Computed properties of Lu2PbI2 (R-3m)

This crystal was derived from Lu2PbCl2 (R-3m; itself a constructed crystal) by replacing Cl by I.

How was it computed?
We optimised the atoms and lattice with plane-wave r2SCAN+D3(BJ) in our DFT code, keeping the symmetry. We then ran the hybrid HISS (our DFT code) on the result. For comparison we relaxed it with the hybrid HSE06+D3(BJ) (our DFT code) and rVV10 (our DFT code).

Computing times, on virtual CPUs of a shared Intel Xeon server
Method | k-points | One run
r2SCAN+D3(BJ) (our DFT code) | 10×10×10 | 2.8 min on 1 CPU
rVV10 (our DFT code) | 10×10×10 | 2.1 min on 1 CPU
r2SCAN+rVV10 (our DFT code) | 10×10×10 | 1.9 min on 1 CPU
HISS (our DFT code) | 6×6×6 | 79 s on 6 CPUs
HSE06+D3(BJ) (our DFT code) | 8×8×8 | 81 s on 12 CPUs
One run is the wall time to compute the 5-atom cell from scratch, at fixed geometry with those k-points, plus any analysis of its bands, orbitals and charges, which differs between methods.

Spin-orbit coupling is left out of the properties listed below, though the crystal holds I and Pb. The formation energy's elemental references include the I2 molecule. HSE06+D3(BJ) (our DFT code): In tests on layered crystals, this functional made a layer's own lattice about 1% too small, and put the layers about 3% too close. HISS is a doubly range-separated hybrid on PBE, with exact exchange only at middle range. The density of states is a broadened average over interpolated bands, and can be 20% or more from the value at the Fermi level itself.

Where are the atoms?
The crystal is trigonal (R-3m). Its primitive cell in extended XYZ format, in Å:
5
Lattice="2.1572 3.7364 0 -2.1572 3.7364 0 0 -2.491 10.4895" pbc="T T T"
I 0 0 6.962
I 0 4.982 3.528
Lu 0 2.491 1.637
Lu 0 2.491 8.852
Pb 0 0 0

What does the calculation predict?
Property | Method and value
Band gap (eV) | r2SCAN+D3(BJ) gives 0.27, HSE06+D3(BJ) gives 0.31, rVV10 gives 0.00, HISS gives 0.54
Formation energy (eV/atom) | r2SCAN+D3(BJ) gives −1.250, HSE06+D3(BJ) gives −1.290, rVV10 gives −1.046
Volume per atom (Å³) | r2SCAN+D3(BJ) gives 33.82, HSE06+D3(BJ) gives 32.37, rVV10 gives 34.51
Bulk modulus (GPa) | rVV10 gives 26
Density of states at E_F (states/eV per atom) | rVV10 gives 0.14
Shear modulus (GPa) | rVV10 gives 14
Highest phonon at Γ (cm⁻¹) | r2SCAN+D3(BJ) gives 142, rVV10 gives 132

BEEF-vdW in the program VASP disagrees on the volume per atom, giving 37.11 Å³.

What is known of its stability?
At 0 K, r2SCAN+D3(BJ) finds no imaginary vibration at the zone centre.